Relaxed structures from a DFT study of these cases:
- solid Zn(Me)2; molecular crystal, 4 formula units per primitive cell
- gaseous Zn(Me)2; 4 formula units per primitive cell

They can include metastable forms, forms that only their symmetry keeps from distorting, and reference structures, such as a clean host or a free molecule. Many lattices were held, and may come from another functional.

The crystal (ZnC2H6), relaxed in rev-vdW-DF2 with the lattice free:
{"group": "P2_1/c", "cell": {"a": 7.138, "b": 7.375, "c": 7.978, "beta": 120.2}, "sites": [["C", "4e", 0.0569, 0.2007, 0.3495], ["C", "4e", 0.4371, 0.5815, 0.6853], ["H", "4e", 0.0447, 0.7489, 0.7998], ["H", "4e", 0.0503, 0.6497, 0.0988], ["H", "4e", 0.1551, 0.086, 0.3478], ["H", "4e", 0.3926, 0.036, 0.744], ["H", "4e", 0.3995, 0.6156, 0.7999], ["H", "4e", 0.419, 0.7059, 0.6016], ["Zn", "4e", 0.2468, 0.1094, 0.018]]}

A free molecule (2 C, 6 H and 1 Zn atoms), relaxed in rev-vdW-DF2:
9
pbc="F F F"
H 1.076 2.199 0.688
H 2.122 0.828 1.131
H 0.696 1.216 2.123
H -1.901 -1.613 -0.505
H -0.474 -2.001 -1.497
H -1.52 -0.63 -1.94
Zn 0 0 0
C 1.078 1.175 1.091
C -1.078 -1.175 -1.091
